Relaxed point defects in HfGe (Pnma)

Each is one defect in a periodic cell, named by the atoms that it adds and removes. Nearby atoms may have rearranged, and its site needn't be the most stable one. Unless it was free, the lattice is the bulk crystal's, which may come from another functional.

V in place of one Hf atom (Ge24Hf23V), relaxed in PBEsol:
48
Lattice="6.9015 -3.8969 -5.2976 6.9015 -3.8969 5.2976 6.9015 -15.5875 0" pbc="T T T"
Hf 8.127 -6.826 -4.592
Ge 10.037 -12.665 -4.467
Ge 13.53 -16.615 -3.505
Ge 6.618 -4.823 -3.512
Hf 11.592 -14.641 -3.363
Hf 11.58 -10.709 -3.354
Hf 4.678 -2.919 -3.359
Hf 16.032 -20.46 -1.936
Hf 9.125 -12.674 -1.935
Hf 9.123 -8.772 -1.937
Ge 14.151 -18.509 -1.847
Ge 14.137 -14.624 -1.834
Ge 7.233 -10.724 -1.823
Ge 7.228 -6.812 -1.836
Ge 17.588 -18.511 -0.824
Ge 10.678 -14.622 -0.822
Ge 10.679 -10.729 -0.82
Ge 10.679 -6.824 -0.822
Ge 3.777 -2.916 -0.818
Hf 12.581 -16.568 -0.723
Hf 12.572 -12.677 -0.715
Hf 5.68 -8.77 -0.716
Hf 12.568 -8.768 -0.718
Hf 5.682 -4.862 -0.729
Hf 15.032 -18.501 0.719
Hf 15.03 -14.619 0.706
Hf 8.128 -10.711 0.707
Hf 8.113 -6.807 0.71
Ge 16.917 -20.462 0.822
Ge 9.95 -16.506 0.814
V 8.136 -14.608 0.753
Ge 9.961 -12.716 0.819
Ge 10.011 -8.763 0.826
Ge 3.124 -4.866 0.827
Ge 13.471 -16.568 1.827
Ge 13.466 -12.666 1.817
Ge 6.567 -8.771 1.824
Ge 6.558 -4.843 1.828
Hf 11.569 -14.617 1.938
Hf 11.579 -10.711 1.919
Hf 4.66 -2.891 1.939
Hf 16.023 -20.461 3.358
Hf 9.137 -12.666 3.365
Hf 9.125 -8.767 3.361
Ge 7.227 -6.818 3.475
Ge 14.177 -18.514 3.599
Ge 10.692 -10.71 4.465
Hf 12.575 -16.568 4.586

V in place of one Ge atom (Ge23Hf24V), relaxed in PBEsol:
48
Lattice="6.9015 -3.8969 -5.2976 6.9015 -3.8969 5.2976 6.9015 -15.5875 0" pbc="T T T"
Hf 8.115 -6.83 -4.585
Ge 10.017 -12.666 -4.48
Ge 13.506 -16.585 -3.416
Hf 11.589 -14.603 -3.376
Hf 11.575 -10.71 -3.361
Ge 6.595 -4.846 -3.411
Hf 4.682 -2.914 -3.405
Hf 15.956 -20.437 -1.939
V 14.024 -18.509 -1.908
Hf 9.134 -12.678 -1.943
Hf 9.131 -8.788 -1.942
Ge 14.143 -14.563 -1.833
Ge 7.242 -10.729 -1.819
Ge 7.228 -6.872 -1.826
Ge 3.848 -2.916 -0.854
Ge 17.574 -18.516 -0.835
Ge 10.707 -14.622 -0.831
Ge 10.682 -10.721 -0.824
Ge 10.669 -6.812 -0.836
Hf 12.63 -16.545 -0.71
Hf 12.58 -12.651 -0.698
Hf 5.671 -8.795 -0.701
Hf 12.575 -8.772 -0.686
Hf 5.717 -4.883 -0.713
Hf 14.978 -18.498 0.64
Hf 8.126 -14.622 0.735
Hf 15.042 -14.601 0.709
Hf 8.13 -10.71 0.708
Hf 8.141 -6.821 0.711
Ge 16.907 -20.436 0.814
Ge 10.015 -16.581 0.822
Ge 10.015 -12.667 0.827
Ge 10.023 -8.778 0.826
Ge 3.13 -4.854 0.819
Ge 13.482 -16.556 1.848
Ge 13.473 -12.674 1.835
Ge 6.579 -8.759 1.829
Ge 6.583 -4.869 1.846
Hf 11.58 -14.623 1.936
Hf 11.586 -10.73 1.939
Hf 4.678 -2.919 1.95
Hf 16.038 -20.456 3.356
Hf 9.059 -12.697 3.36
Hf 9.139 -8.742 3.361
Ge 14.122 -18.512 3.499
Ge 7.24 -6.81 3.486
Ge 10.677 -10.72 4.466
Hf 12.578 -16.555 4.61
